Relaxed point defects in Sc2GeSe4 (Fd-3m)

Each is one defect in a periodic cell, named by the atoms that it adds and removes. Nearby atoms may have rearranged, and its site needn't be the most stable one. Unless it was free, the lattice is the bulk crystal's, which may come from another functional.

Sb in place of one Se atom (Ge8SbSc16Se31, charge -1), relaxed in r2SCAN+rVV10:
56
Lattice="0 11.2532 0 -11.2532 0 0 0 0 11.2532" pbc="T T T"
Sc -8.373 2.88 0.04
Se -2.884 5.773 0.004
Se -5.485 8.37 0.002
Sc -2.752 8.506 0
Sc -11.164 0.095 0.087
Se -8.475 0.183 0.186
Se -11.071 2.784 0.187
Ge -4.272 1.416 1.41
Ge -9.843 6.984 1.407
Se -5.537 5.718 2.486
Sc -2.884 5.602 2.719
Se -2.959 8.301 2.671
Sc -5.658 8.371 2.718
Se -11.067 0.192 2.765
Sc -8.366 0.039 2.887
Sc -11.216 2.894 2.888
Sb -8.336 2.92 2.93
Se -2.723 2.885 2.879
Se -8.376 8.53 2.879
Se -0.224 5.583 2.974
Se -5.677 11.03 2.971
Ge -1.403 9.85 4.168
Ge -6.806 4.448 4.45
Se -5.783 8.355 5.449
Se -2.9 5.475 5.451
Sc -2.884 2.745 5.591
Se -0.219 2.987 5.583
Sc -8.513 8.369 5.592
Se -8.269 11.034 5.583
Se -5.534 2.498 5.706
Se -8.756 5.719 5.707
Sc -0.181 5.671 5.656
Sc -5.584 11.073 5.651
Se -2.869 0.025 5.771
Se -11.23 8.384 5.775
Ge -9.838 1.416 6.964
Ge -4.239 7.018 7.018
Se -2.966 2.707 8.285
Se -8.549 8.288 8.288
Se -5.469 0.017 8.364
Sc -5.661 2.729 8.361
Se -5.804 5.45 8.357
Sc -8.525 5.592 8.362
Se -11.237 5.786 8.368
Sc -2.747 0.029 8.494
Se -8.379 2.874 8.525
Sc -11.228 8.509 8.496
Se -2.634 8.622 8.604
Se -0.03 11.225 8.61
Ge -1.405 4.177 9.841
Ge -7.078 9.85 9.839
Se -5.681 2.964 11.033
Se -8.289 5.572 11.033
Sc -5.606 5.648 11.071
Se -0.036 8.62 11.208
Se -2.638 11.223 11.208

Sb in place of one Se atom (Ge8SbSc16Se31, charge +1), loosely relaxed in r2SCAN+rVV10:
56
Lattice="0 11.2532 0 -11.2532 0 0 0 0 11.2532" pbc="T T T"
Sc -5.653 5.602 0.024
Se -8.533 0.113 0.137
Se -11.141 2.722 0.138
Se -2.945 5.749 0.147
Se -5.505 8.309 0.147
Ge -4.24 1.375 1.393
Ge -9.879 7.015 1.393
Se -11.182 0.072 2.703
Se -2.884 8.37 2.69
Sb -8.491 2.762 2.809
Sc -0.127 2.805 2.848
Sc -8.45 11.127 2.848
Se -2.807 2.958 2.915
Se -0.141 5.497 2.935
Se -5.584 5.671 2.859
Sc -2.792 5.654 2.854
Se -8.296 8.447 2.915
Sc -5.6 8.462 2.854
Se -5.757 11.113 2.935
Ge -7.028 4.226 4.242
Ge -1.404 9.85 4.27
Se -0.186 2.9 5.546
Se -2.681 5.582 5.54
Se -5.673 8.573 5.538
Se -8.353 11.068 5.545
Sc -5.678 0.019 5.608
Sc -2.858 2.889 5.61
Sc -11.235 5.576 5.609
Sc -8.365 8.396 5.61
Se -2.998 0.196 5.686
Se -5.598 2.845 5.686
Se -8.408 5.657 5.686
Se -11.057 8.256 5.686
Ge -9.857 1.395 6.99
Ge -4.203 7.052 7.069
Se -5.541 0.148 8.307
Se -2.961 2.754 8.313
Se -11.106 5.713 8.308
Se -8.5 8.293 8.312
Sc -2.833 0.047 8.386
Sc -11.207 8.421 8.386
Se -8.346 2.908 8.518
Sc -5.659 2.854 8.467
Sc -8.4 5.596 8.466
Se -2.672 8.581 8.497
Se -0.094 11.16 8.493
Se -5.732 5.522 8.609
Ge -1.411 4.222 9.858
Ge -7.032 9.844 9.857
Se -5.711 2.915 11.146
Se -8.339 5.543 11.146
Se -0.086 8.561 11.092
Se -2.693 11.168 11.092
Sc -11.241 0.013 11.225
Sc -8.426 2.828 11.192
Sc -2.789 8.465 11.216

Sb in place of one Se atom (Ge8SbSc16Se31, atomic moments summing to 0.7 μB), relaxed in r2SCAN+rVV10:
56
Lattice="0 11.2532 0 -11.2532 0 0 0 0 11.2532" pbc="T T T"
Sc -11.22 0.036 0.015
Sc -2.783 8.474 0.001
Se -8.517 0.129 0.133
Se -11.127 2.74 0.134
Se -2.92 5.758 0.106
Se -5.499 8.336 0.105
Ge -4.258 1.397 1.395
Ge -9.858 6.998 1.396
Se -11.131 0.127 2.716
Se -5.543 5.713 2.707
Se -2.907 8.351 2.701
Sb -8.45 2.803 2.818
Sc -0.085 2.846 2.847
Sc -2.834 5.645 2.813
Sc -5.613 8.422 2.812
Sc -8.412 11.173 2.846
Se -2.788 2.936 2.913
Se -0.17 5.54 2.948
Se -8.322 8.471 2.914
Se -5.72 11.087 2.947
Ge -1.392 9.863 4.231
Ge -6.968 4.287 4.286
Se -0.184 2.939 5.55
Se -2.744 5.549 5.517
Se -5.708 8.512 5.516
Se -8.317 11.072 5.547
Sc -2.859 2.843 5.617
Sc -0.035 5.624 5.629
Sc -8.414 8.397 5.617
Sc -5.633 11.221 5.627
Se -2.938 0.136 5.727
Se -5.556 2.715 5.708
Se -8.54 5.7 5.709
Se -11.12 8.319 5.729
Ge -9.85 1.405 6.975
Ge -4.199 7.057 7.064
Se -5.502 0.116 8.325
Se -2.942 2.736 8.317
Se -11.14 5.754 8.328
Se -8.52 8.315 8.318
Sc -2.793 0.038 8.435
Sc -5.641 2.822 8.415
Sc -8.434 5.615 8.416
Sc -11.218 8.463 8.437
Se -8.344 2.912 8.492
Se -5.74 5.516 8.526
Se -0.075 11.182 8.548
Se -2.661 8.595 8.56
Ge -1.403 4.222 9.849
Ge -7.033 9.854 9.848
Se -5.706 2.937 11.095
Se -8.319 5.549 11.095
Se -0.074 8.578 11.146
Se -2.678 11.182 11.145
Sc -8.412 2.844 11.192
Sc -5.631 5.626 11.22

Bi in place of one Se atom (BiGe8Sc16Se31, charge -1), relaxed in r2SCAN+rVV10:
56
Lattice="0 11.2532 0 -11.2532 0 0 0 0 11.2532" pbc="T T T"
Sc -8.367 2.885 0.011
Sc -2.745 8.514 0.001
Sc -11.156 0.102 0.094
Se -8.467 0.192 0.196
Se -11.061 2.792 0.196
Ge -4.28 1.412 1.407
Ge -9.845 6.974 1.406
Se -5.54 5.716 2.469
Sc -2.89 5.602 2.711
Se -2.961 8.3 2.67
Sc -5.658 8.366 2.709
Se -11.057 0.204 2.771
Sc -8.359 0.012 2.893
Sc -11.242 2.902 2.893
Se -2.737 2.881 2.877
Se -8.379 8.515 2.88
Bi -8.309 2.947 2.955
Se -0.237 5.589 2.98
Se -5.672 11.018 2.977
Ge -1.401 9.853 4.162
Ge -6.742 4.513 4.516
Se -2.919 5.467 5.444
Se -5.791 8.336 5.442
Sc -2.89 2.735 5.593
Se -0.231 2.994 5.588
Sc -8.523 8.363 5.596
Se -8.263 11.022 5.589
Se -5.535 2.48 5.705
Se -8.776 5.718 5.707
Sc -0.202 5.675 5.659
Sc -5.581 11.054 5.655
Se -2.867 0.014 5.774
Se -11.242 8.388 5.779
Ge -9.841 1.413 6.95
Ge -4.243 7.014 7.012
Se -2.966 2.706 8.285
Se -5.81 5.444 8.339
Se -8.549 8.288 8.29
Se -5.464 0.007 8.366
Sc -5.659 2.72 8.355
Sc -8.534 5.593 8.356
Se -11.248 5.79 8.372
Sc -2.74 0.029 8.498
Se -8.381 2.871 8.508
Sc -11.227 8.514 8.5
Se -2.629 8.625 8.608
Se -0.022 11.232 8.613
Ge -1.406 4.174 9.844
Ge -7.081 9.852 9.842
Se -5.675 2.968 11.022
Se -8.285 5.576 11.022
Sc -5.605 5.649 11.053
Se -2.882 5.778 11.248
Se -5.481 8.372 11.246
Se -0.028 8.626 11.214
Se -2.631 11.231 11.212

Bi in place of one Se atom (BiGe8Sc16Se31, charge +1), loosely relaxed in r2SCAN+rVV10:
56
Lattice="0 11.2532 0 -11.2532 0 0 0 0 11.2532" pbc="T T T"
Sc -5.649 5.603 0.019
Se -8.531 0.112 0.113
Se -11.142 2.727 0.115
Se -2.949 5.747 0.163
Se -5.511 8.303 0.162
Ge -4.255 1.378 1.376
Ge -9.878 6.998 1.374
Se -11.158 0.103 2.693
Se -2.881 8.377 2.721
Bi -8.517 2.739 2.759
Sc -0.186 2.829 2.828
Sc -8.433 11.07 2.827
Se -2.841 2.961 2.923
Se -0.147 5.516 2.931
Se -5.571 5.685 2.857
Sc -2.798 5.665 2.866
Se -8.3 8.413 2.923
Sc -5.594 8.458 2.865
Se -5.746 11.108 2.927
Ge -7.013 4.242 4.241
Ge -1.382 9.872 4.27
Se -0.177 2.905 5.531
Se -2.672 5.572 5.549
Se -5.686 8.584 5.547
Se -8.352 11.078 5.531
Sc -5.675 0.028 5.602
Sc -2.847 2.882 5.621
Sc -11.228 5.582 5.608
Sc -8.375 8.408 5.623
Se -2.992 0.185 5.691
Se -5.577 2.852 5.682
Se -8.403 5.678 5.683
Se -11.07 8.263 5.696
Ge -9.868 1.387 6.975
Ge -4.197 7.06 7.067
Se -5.539 0.157 8.295
Se -2.935 2.749 8.321
Se -11.097 5.716 8.301
Se -8.505 8.318 8.324
Sc -2.835 0.04 8.395
Se -8.326 2.927 8.449
Sc -5.631 2.862 8.436
Sc -8.39 5.622 8.438
Sc -11.214 8.421 8.398
Se -2.68 8.574 8.526
Se -0.108 11.148 8.503
Se -5.714 5.539 8.597
Ge -1.408 4.236 9.855
Ge -7.018 9.847 9.854
Sc -8.421 2.831 11.1
Se -5.714 2.92 11.112
Se -8.331 5.538 11.113
Se -0.095 8.558 11.107
Se -2.7 11.163 11.105
Sc -11.247 0.011 11.222
Sc -2.802 8.456 11.249

Bi in place of one Se atom (BiGe8Sc16Se31, atomic moments summing to 0.7 μB), relaxed in r2SCAN+rVV10:
56
Lattice="0 11.2532 0 -11.2532 0 0 0 0 11.2532" pbc="T T T"
Sc -5.634 5.62 0.009
Se -8.539 0.106 0.105
Se -11.148 2.718 0.106
Se -2.929 5.747 0.129
Se -5.51 8.325 0.127
Ge -4.258 1.39 1.388
Ge -9.866 6.997 1.387
Se -11.151 0.108 2.68
Se -5.52 5.736 2.737
Se -2.888 8.37 2.696
Bi -8.471 2.783 2.811
Sc -0.142 2.828 2.82
Sc -2.817 5.663 2.832
Sc -5.595 8.439 2.83
Sc -8.432 11.113 2.819
Se -2.82 2.952 2.928
Se -0.154 5.525 2.934
Se -8.307 8.436 2.928
Se -5.735 11.101 2.931
Ge -1.388 9.866 4.234
Ge -6.946 4.309 4.305
Se -0.18 2.92 5.53
Se -2.707 5.553 5.53
Se -5.703 8.549 5.527
Se -8.337 11.075 5.529
Sc -5.65 0.001 5.617
Sc -2.855 2.852 5.631
Sc -0.001 5.607 5.621
Sc -8.403 8.4 5.633
Se -2.958 0.149 5.708
Se -5.548 2.743 5.729
Se -8.512 5.707 5.731
Se -11.105 8.298 5.712
Ge -9.857 1.397 6.97
Ge -4.212 7.045 7.056
Se -5.519 0.134 8.31
Se -2.925 2.728 8.332
Se -11.12 5.736 8.315
Se -8.526 8.329 8.334
Sc -2.818 0.025 8.407
Sc -5.626 2.836 8.433
Sc -8.417 5.628 8.434
Sc -11.229 8.437 8.41
Se -8.328 2.926 8.469
Se -2.683 8.571 8.53
Se -0.102 11.153 8.513
Se -5.73 5.523 8.57
Ge -1.406 4.231 9.847
Ge -7.023 9.851 9.845
Sc -8.429 2.824 11.142
Se -5.716 2.926 11.112
Se -8.327 5.538 11.112
Se -0.098 8.557 11.114
Se -2.701 11.159 11.112
Sc -11.252 0.006 11.224
Sc -2.802 8.455 11.236

V in place of one Sc atom (Ge8Sc15Se32V, charge +2, atomic moments summing to 1.8 μB), relaxed in r2SCAN+rVV10:
56
Lattice="0 11.2532 0 -11.2532 0 0 0 0 11.2532" pbc="T T T"
V -11.247 0.009 0.001
Se -8.621 0.091 0.044
Se -11.162 2.633 0.043
Sc -2.782 8.47 0.039
Se -2.895 5.75 0.073
Se -5.501 8.356 0.074
Ge -4.199 1.389 1.367
Ge -9.862 7.054 1.367
Se -11.148 0.105 2.594
Se -8.574 2.68 2.654
Se -5.521 5.732 2.68
Se -2.904 8.347 2.749
Sc -0.015 2.779 2.759
Sc -2.817 5.626 2.796
Sc -5.626 8.436 2.795
Sc -8.474 11.239 2.758
Se -2.752 2.885 2.882
Se -0.069 5.538 2.874
Se -8.366 8.502 2.883
Se -5.713 11.186 2.873
Ge -7.051 4.2 4.212
Ge -1.377 9.873 4.218
Se -0.091 2.915 5.474
Se -2.715 5.507 5.494
Se -5.744 8.538 5.493
Se -8.334 11.161 5.475
Sc -2.799 2.796 5.624
Sc -0.001 5.625 5.625
Sc -8.455 8.451 5.624
Sc -5.624 11.252 5.626
Se -2.914 0.087 5.776
Se -5.509 2.712 5.757
Se -8.54 5.74 5.755
Se -11.164 8.335 5.777
Ge -9.87 1.379 7.031
Ge -4.196 7.056 7.037
Se -5.532 0.07 8.376
Se -2.884 2.752 8.364
Se -11.184 5.716 8.378
Se -8.5 8.364 8.364
Sc -2.773 0.018 8.493
Sc -5.623 2.817 8.454
Se -8.343 2.905 8.504
Sc -8.433 5.626 8.453
Sc -11.234 8.477 8.493
Se -5.727 5.524 8.565
Se -2.674 8.577 8.6
Se -0.097 11.153 8.658
Ge -1.388 4.202 9.88
Ge -7.049 9.864 9.879
Sc -8.464 2.787 11.215
Se -5.745 2.9 11.178
Se -8.35 5.505 11.176
Sc -5.623 5.629 11.249
Se -0.085 8.632 11.21
Se -2.621 11.167 11.21

V in place of one Sc atom (Ge8Sc15Se32V, atomic moments summing to 1.8 μB), relaxed in r2SCAN+rVV10:
56
Lattice="0 11.2532 0 -11.2532 0 0 0 0 11.2532" pbc="T T T"
Sc -2.776 8.477 0.043
Se -8.615 0.089 0.083
Se -11.162 2.633 0.08
Se -2.912 5.758 0.126
Se -5.497 8.343 0.126
Ge -4.217 1.385 1.382
Ge -9.865 7.035 1.383
Se -11.157 0.095 2.605
Se -8.581 2.672 2.655
Se -5.524 5.731 2.704
Sc -0.027 2.783 2.774
Sc -2.811 5.62 2.82
Se -2.906 8.348 2.755
Sc -5.634 8.445 2.821
Sc -8.469 11.226 2.776
Se -2.734 2.903 2.912
Se -0.112 5.494 2.922
Se -8.35 8.52 2.915
Se -5.759 11.142 2.926
Ge -7.056 4.195 4.196
Ge -1.376 9.875 4.211
Se -0.096 2.913 5.497
Se -2.718 5.508 5.525
Se -5.744 8.534 5.525
Se -8.338 11.156 5.5
Sc -2.802 2.798 5.622
Sc -0.002 5.623 5.625
Sc -8.454 8.449 5.624
Sc -5.627 11.25 5.628
Se -5.511 2.712 5.726
Se -8.539 5.739 5.724
Se -2.916 0.09 5.752
Se -11.161 8.335 5.754
Ge -9.871 1.38 7.039
Ge -4.192 7.061 7.055
Se -5.491 0.111 8.331
Se -2.9 2.733 8.33
Se -11.14 5.758 8.33
Se -8.518 8.346 8.332
Sc -5.614 2.81 8.43
Sc -8.44 5.633 8.428
Sc -2.779 0.028 8.477
Se -8.34 2.907 8.5
Se -5.725 5.526 8.539
Sc -11.222 8.47 8.477
Se -2.666 8.584 8.601
Se -0.089 11.16 8.64
Ge -1.387 4.22 9.866
Ge -7.033 9.865 9.865
Se -5.747 2.919 11.123
Se -8.334 5.503 11.122
V -11.239 0.008 11.249
Sc -8.466 2.784 11.212
Sc -5.623 5.631 11.249
Se -0.079 8.632 11.171
Se -2.615 11.173 11.17

V in place of one Sc atom (Ge8Sc15Se32V, charge -2, atomic moments summing to 1.9 μB), loosely relaxed in r2SCAN+rVV10:
56
Lattice="0 11.2532 0 -11.2532 0 0 0 0 11.2532" pbc="T T T"
V -11.229 0.013 0.006
Sc -2.774 8.481 0.024
Se -8.581 0.1 0.086
Se -11.151 2.663 0.082
Se -2.921 5.756 0.101
Se -5.499 8.336 0.101
Ge -4.232 1.366 1.4
Ge -9.884 7.02 1.401
Se -11.181 0.071 2.673
Se -8.59 2.663 2.673
Se -5.54 5.715 2.717
Se -2.937 8.317 2.711
Sc -0.029 2.751 2.758
Sc -2.841 5.615 2.781
Sc -5.638 8.415 2.783
Sc -8.5 11.225 2.761
Se -2.743 2.898 2.908
Se -0.146 5.482 2.931
Se -8.354 8.512 2.912
Se -5.77 11.108 2.937
Ge -7.065 4.184 4.229
Ge -1.422 9.83 4.234
Se -0.123 2.912 5.49
Se -2.711 5.509 5.499
Se -5.743 8.542 5.5
Se -8.339 11.129 5.493
Sc -5.63 0.001 5.628
Sc -2.816 2.811 5.621
Sc 0.001 5.621 5.624
Sc -8.441 8.434 5.624
Se -8.539 5.734 5.749
Se -2.921 0.12 5.761
Se -5.516 2.712 5.752
Se -11.132 8.33 5.76
Ge -9.835 1.416 7.023
Ge -4.172 7.081 7.007
Se -5.483 0.149 8.321
Se -2.899 2.744 8.333
Se -11.104 5.764 8.319
Se -8.509 8.347 8.334
Sc -2.753 0.033 8.492
Sc -5.616 2.848 8.471
Se -8.313 2.933 8.543
Se -5.702 5.55 8.516
Sc -8.404 5.631 8.468
Sc -11.218 8.494 8.49
Se -2.657 8.595 8.584
Se -0.068 11.179 8.59
Ge -1.37 4.235 9.848
Ge -7.016 9.882 9.845
Se -5.748 2.925 11.15
Se -8.33 5.503 11.148
Sc -8.471 2.78 11.231
Sc -5.627 5.629 11.243
Se -0.09 8.607 11.169
Se -2.637 11.164 11.17

V in place of one Sc atom (Ge8Sc15Se32V, charge -4, atomic moments summing to 3.2 μB), loosely relaxed in r2SCAN+rVV10:
56
Lattice="0 11.2532 0 -11.2532 0 0 0 0 11.2532" pbc="T T T"
Sc -8.47 2.781 0.006
Sc -5.622 5.632 0.002
Se -8.589 0.109 0.106
Se -11.142 2.658 0.101
Se -2.921 5.764 0.109
Se -5.491 8.334 0.107
Ge -4.198 1.397 1.375
Ge -9.852 7.053 1.377
Se -11.174 0.08 2.656
Se -8.592 2.664 2.697
Se -5.523 5.735 2.728
Se -2.917 8.34 2.685
Sc -0.034 2.779 2.785
Sc -2.82 5.633 2.792
Sc -5.624 8.438 2.791
Sc -8.476 11.222 2.787
Se -2.734 2.924 2.923
Se -0.119 5.516 2.913
Se -8.332 8.523 2.926
Se -5.739 11.138 2.915
Ge -7.058 4.193 4.239
Ge -1.413 9.838 4.216
Se -0.138 2.922 5.499
Se -2.707 5.519 5.506
Se -5.735 8.546 5.505
Se -8.331 11.115 5.503
Sc -5.628 0 5.627
Sc -2.829 2.827 5.623
Sc 0.001 5.623 5.626
Sc -8.426 8.422 5.626
Se -2.925 0.134 5.749
Se -5.519 2.707 5.749
Se -8.545 5.731 5.746
Se -11.117 8.325 5.751
Ge -9.829 1.422 7.03
Ge -4.195 7.058 7.013
Se -5.512 0.117 8.34
Se -2.915 2.73 8.322
Se -11.131 5.734 8.339
Se -8.519 8.329 8.324
Sc -2.774 0.03 8.465
Sc -5.622 2.818 8.463
Se -5.726 5.522 8.527
Sc -8.43 5.623 8.46
Sc -11.218 8.473 8.466
Se -8.327 2.917 8.57
Se -2.66 8.588 8.554
Se -0.075 11.172 8.568
Ge -1.399 4.202 9.875
Ge -7.05 9.854 9.873
Se -5.754 2.928 11.149
Se -8.324 5.496 11.145
Se -0.103 8.601 11.147
Se -2.644 11.149 11.145
V -11.24 0.004 11.234
Sc -2.775 8.479 11.247

V in place of one Sc atom (Ge8Sc15Se32V, charge -1, atomic moments summing to 2.6 μB), loosely relaxed in r2SCAN+rVV10:
56
Lattice="0 11.2532 0 -11.2532 0 0 0 0 11.2532" pbc="T T T"
Sc -2.776 8.478 0.038
Se -8.583 0.096 0.083
Se -11.155 2.663 0.081
Se -2.921 5.757 0.119
Se -5.498 8.333 0.119
Ge -4.224 1.381 1.388
Ge -9.869 7.028 1.389
Se -11.159 0.093 2.654
Se -8.577 2.676 2.666
Se -5.526 5.729 2.705
Se -2.927 8.326 2.735
Sc -0.03 2.769 2.764
Sc -2.818 5.62 2.809
Sc -5.633 8.436 2.81
Sc -8.483 11.223 2.766
Se -2.735 2.907 2.913
Se -0.128 5.49 2.929
Se -8.345 8.519 2.915
Se -5.762 11.125 2.931
Ge -7.056 4.196 4.2
Ge -1.391 9.86 4.221
Se -0.113 2.914 5.492
Se -2.711 5.514 5.518
Se -5.738 8.542 5.519
Se -8.337 11.138 5.493
Sc -2.807 2.804 5.623
Sc -0.001 5.624 5.625
Sc -8.448 8.444 5.625
Sc -5.627 11.251 5.627
Se -5.516 2.708 5.732
Se -8.544 5.735 5.731
Se -2.917 0.11 5.759
Se -11.141 8.335 5.76
Ge -9.855 1.395 7.029
Ge -4.194 7.059 7.049
Se -5.489 0.129 8.324
Se -2.905 2.735 8.332
Se -11.123 5.761 8.324
Se -8.517 8.344 8.333
Sc -5.616 2.82 8.442
Sc -8.432 5.633 8.44
Sc -2.768 0.031 8.488
Se -8.32 2.929 8.519
Se -5.724 5.528 8.542
Sc -11.219 8.483 8.487
Se -2.672 8.579 8.588
Se -0.09 11.16 8.586
Ge -1.382 4.226 9.861
Ge -7.024 9.869 9.86
Se -5.748 2.927 11.132
Se -8.326 5.502 11.131
V -11.236 0.008 11.244
Sc -8.469 2.782 11.216
Se -0.088 8.601 11.17
Se -2.645 11.165 11.17
Sc -5.623 5.631 11.251

V in place of one Sc atom (Ge8Sc15Se32V, charge +1, atomic moments summing to 1.1 μB), relaxed in r2SCAN+rVV10:
56
Lattice="0 11.2532 0 -11.2532 0 0 0 0 11.2532" pbc="T T T"
V -11.245 0.012 0.003
Sc -2.775 8.477 0.038
Se -8.629 0.086 0.068
Se -11.166 2.624 0.066
Se -2.901 5.757 0.101
Se -5.496 8.351 0.101
Ge -4.207 1.383 1.373
Ge -9.867 7.044 1.374
Se -11.155 0.099 2.606
Se -8.578 2.677 2.656
Se -5.523 5.733 2.689
Se -2.901 8.351 2.748
Sc -0.024 2.78 2.769
Sc -2.814 5.624 2.81
Sc -5.629 8.441 2.81
Sc -8.473 11.231 2.769
Se -2.747 2.896 2.896
Se -0.095 5.508 2.902
Se -8.356 8.508 2.898
Se -5.743 11.161 2.903
Ge -7.052 4.199 4.202
Ge -1.377 9.873 4.216
Se -0.099 2.914 5.487
Se -2.718 5.511 5.511
Se -5.741 8.535 5.51
Se -8.337 11.154 5.489
Sc -2.806 2.801 5.622
Sc -0.003 5.624 5.625
Sc -8.451 8.446 5.624
Sc -5.626 11.25 5.627
Se -5.514 2.711 5.739
Se -8.541 5.736 5.736
Se -2.915 0.092 5.762
Se -11.158 8.335 5.764
Ge -9.871 1.38 7.034
Ge -4.196 7.057 7.048
Se -2.894 2.746 8.347
Se -8.506 8.353 8.347
Se -5.503 0.091 8.351
Sc -5.619 2.811 8.439
Sc -8.437 5.628 8.437
Se -11.159 5.744 8.35
Sc -2.772 0.024 8.483
Se -8.345 2.902 8.507
Sc -11.225 8.477 8.484
Se -5.726 5.523 8.552
Se -2.668 8.581 8.6
Se -0.089 11.16 8.647
Ge -1.385 4.21 9.874
Ge -7.042 9.867 9.874
Se -5.747 2.908 11.149
Se -8.343 5.502 11.146
Sc -8.467 2.782 11.217
Sc -5.622 5.631 11.248
Se -0.077 8.644 11.188
Se -2.607 11.175 11.186
